Relaxed surfaces of HfCuGe (Pnma)

Miller indices refer to the conventional cell with roughly a = 6.5 Å, b = 3.9 Å, c = 7.4 Å. A slab's termination, or an adsorbate's site, needn't be the most stable one. Unless it was free, the lattice is the bulk crystal's, which may come from another functional.

A (001) slab (4 Cu, 4 Ge and 4 Hf atoms), relaxed in r2SCAN:
12
Lattice="3.9446 0 0 0 6.4772 0 0 0 21.2289" pbc="T T F"
Cu 2.958 2.275 7.547
Ge 2.958 4.812 7.686
Hf 0.986 0.101 8.364
Hf 0.986 3.391 9.043
Ge 2.958 1.527 9.867
Cu 2.958 5.491 10.113
Cu 0.986 0.987 11.116
Ge 0.986 4.95 11.361
Hf 2.958 3.086 12.186
Hf 2.958 6.376 12.865
Ge 0.986 1.665 13.543
Cu 0.986 4.202 13.681

A (001) slab with O added as an adsorbate (8 Cu, 8 Ge, 8 Hf and 1 O atoms), relaxed in r2SCAN with the first 12 atoms held:
25
Lattice="3.9446 6.4772 0 -3.9446 6.4772 0 0 0 21.2289" pbc="T T F"
Cu -0.986 2.275 6.297
Cu -0.986 8.752 6.297
Ge -0.986 4.812 6.436
Ge -0.986 11.29 6.436
Hf -2.958 6.578 7.114
Hf 0.986 6.578 7.114
Hf 0.986 3.391 7.793
Hf 0.986 9.868 7.793
Ge -0.986 8.004 8.617
Ge 2.958 8.004 8.617
Cu -0.986 5.491 8.863
Cu 2.958 5.491 8.863
Cu -2.959 7.486 9.876
Cu 0.987 7.486 9.876
Ge -2.941 4.951 10.087
Ge 0.969 4.951 10.087
Hf -0.986 3.089 10.888
Hf -0.986 9.62 11.071
Hf -0.986 6.416 11.626
Hf 2.958 6.299 11.669
Ge 0.948 1.658 12.289
Ge 1.024 8.136 12.289
Cu 0.729 4.201 12.476
Cu 1.244 10.678 12.476
O -0.986 11.038 12.61
